Relaxed crystal structures

KPd2O3 (R-3m), relaxed in PBE:
{"group": "R-3m", "cell": {"a": 6.212, "c": 18.555}, "sites": [["K", "6c", 0, 0, 0.1707], ["Pd", "3a", 0, 0, 0], ["Pd", "9e", 0.5, 0, 0], ["O", "18h", 0.1659, 0.8341, 0.7205]]}

CaPd2O4 (Cmcm), no spin, relaxed in PBE:
{"group": "Cmcm", "cell": {"a": 3.283, "b": 10.23, "c": 9.854}, "sites": [["Ca", "4c", 0, 0.3897, 0.25], ["Pd", "8f", 0, 0.1345, 0.0701], ["O", "4c", 0, 0.0435, 0.25], ["O", "4b", 0, 0.5, 0], ["O", "8f", 0, 0.2302, 0.6098]]}

KPd3O6 (C2221), relaxed in PBE:
{"group": "C222_1", "cell": {"a": 6.703, "b": 8.939, "c": 13.212}, "sites": [["K", "4b", 0, 0.173, 0.25], ["Pd", "4a", 0.7039, 0, 0], ["Pd", "8c", 0.2029, 0.1664, 0.9983], ["O", "8c", 0.196, 0.0022, 0.0941], ["O", "8c", 0.1996, 0.3329, 0.0924], ["O", "8c", 0.2131, 0.3351, 0.9056]]}

TlPd3O4 (Fm-3m), relaxed in PBE:
{"group": "Fm-3m", "cell": {"a": 9.719}, "sites": [["Tl", "4a", 0, 0, 0], ["Tl", "4b", 0.5, 0.5, 0.5], ["Pd", "24d", 0, 0.25, 0.25], ["O", "32f", 0.1421, 0.1421, 0.1421]]}

BiPd3O4 (Fm-3m), relaxed in PBE:
{"group": "Fm-3m", "cell": {"a": 9.776}, "sites": [["Bi", "4a", 0, 0, 0], ["Bi", "4b", 0.5, 0.5, 0.5], ["Pd", "24d", 0, 0.25, 0.25], ["O", "32f", 0.1433, 0.1433, 0.1433]]}
